Relaxed crystal structures

Ca3Mg5Si4O16 (Pm), relaxed in r2SCAN:
{"group": "Pm", "cell": {"a": 10.895, "b": 6.255, "c": 4.809, "beta": 89.74}, "sites": [["Mg", "2c", 0, 0.2484, 0], ["Mg", "2c", 0.485, 0.2482, 0.5105], ["Mg", "1a", 0.2711, 0, 0.9966], ["Ca", "1a", 0.7677, 0, 0.5149], ["Ca", "1b", 0.7136, 0.5, 0.0246], ["Ca", "1b", 0.2169, 0.5, 0.4854], ["Si", "1a", 0.0865, 0, 0.41], ["Si", "1a", 0.5652, 0, 0.0901], ["Si", "1b", 0.9119, 0.5, 0.5921], ["Si", "1b", 0.404, 0.5, 0.9297], ["O", "1a", 0.0864, 0, 0.747], ["O", "1a", 0.5651, 0, 0.7538], ["O", "1b", 0.9184, 0.5, 0.2562], ["O", "1b", 0.4118, 0.5, 0.2652], ["O", "1a", 0.4285, 0, 0.2429], ["O", "1a", 0.9493, 0, 0.2604], ["O", "1b", 0.5375, 0.5, 0.7638], ["O", "1b", 0.0463, 0.5, 0.749], ["O", "2c", 0.1531, 0.2038, 0.258], ["O", "2c", 0.6331, 0.2066, 0.2321], ["O", "2c", 0.8457, 0.2909, 0.7325], ["O", "2c", 0.3376, 0.2853, 0.7988]]}

Ca3MgSi2O8 (C2/c), relaxed in r2SCAN:
{"group": "C2/c", "cell": {"a": 9.394, "b": 5.274, "c": 13.258, "beta": 91.85}, "sites": [["Mg", "4a", 0, 0, 0], ["Ca", "4e", 0, 0.9217, 0.25], ["Ca", "8f", 0.6753, 0.9829, 0.0873], ["Si", "8f", 0.3481, 0.9791, 0.1374], ["O", "8f", 0.1949, 0.98, 0.0746], ["O", "8f", 0.4452, 0.1823, 0.0754], ["O", "8f", 0.4212, 0.7013, 0.1242], ["O", "8f", 0.3353, 0.0855, 0.2501]]}

CaMgSiO4 (C2/c), relaxed in r2SCAN:
{"group": "C2/c", "cell": {"a": 9.527, "b": 5.065, "c": 13.122, "beta": 96.41}, "sites": [["Ca", "8f", 0.1855, 0.4872, 0.1009], ["Mg", "4a", 0, 0, 0], ["Mg", "4e", 0, 0.9324, 0.25], ["Si", "8f", 0.1407, 0.4928, 0.3655], ["O", "8f", 0.0414, 0.3274, 0.9306], ["O", "8f", 0.0717, 0.1961, 0.3574], ["O", "8f", 0.157, 0.3394, 0.7619], ["O", "8f", 0.2055, 0.0228, 0.566]]}

CaMgSiO4 (P-1), relaxed in r2SCAN:
{"group": "P-1", "cell": {"a": 7.87, "b": 8.681, "c": 10.302, "alpha": 89.9, "beta": 94.19, "gamma": 90.61}, "sites": [["Ca", "2i", 1.0034, 0.2289, 0.1365], ["Ca", "2i", 0.9981, 0.2894, 0.6283], ["Ca", "2i", 0.4648, 0.2237, 0.1459], ["Ca", "2i", 0.4622, 0.2454, 0.647], ["Si", "2i", 0.1812, 0.5595, 0.1415], ["Si", "2i", 0.2373, 0.068, 0.3653], ["Si", "2i", 0.2868, 0.6088, 0.6169], ["Si", "2i", 0.2928, 0.0975, 0.8922], ["Mg", "2i", 0.1733, 0.9475, 0.6392], ["Mg", "2i", 0.2295, 0.4398, 0.8732], ["Mg", "2i", 0.2845, 0.8903, 0.1207], ["Mg", "2i", 0.3181, 0.4181, 0.3922], ["O", "2i", 0.0014, 0.5053, 0.8143], ["O", "2i", 0.0545, 0.9804, 0.3291], ["O", "2i", 0.1508, 0.7155, 0.0559], ["O", "2i", 0.1409, 0.737, 0.5827], ["O", "2i", 0.2056, 0.0823, 0.0314], ["O", "2i", 0.2178, 0.4412, 0.5591], ["O", "2i", 0.2381, 0.2366, 0.2933], ["O", "2i", 0.2195, 0.2318, 0.7912], ["O", "2i", 0.2687, 0.0915, 0.5217], ["O", "2i", 0.2706, 0.4255, 0.0609], ["O", "2i", 0.2872, 0.6049, 0.2806], ["O", "2i", 0.2734, 0.9302, 0.8192], ["O", "2i", 0.3472, 0.5896, 0.771], ["O", "2i", 0.3774, 0.9664, 0.295], ["O", "2i", 0.4569, 0.6546, 0.5438], ["O", "2i", 0.5116, 0.8453, 0.0707]]}
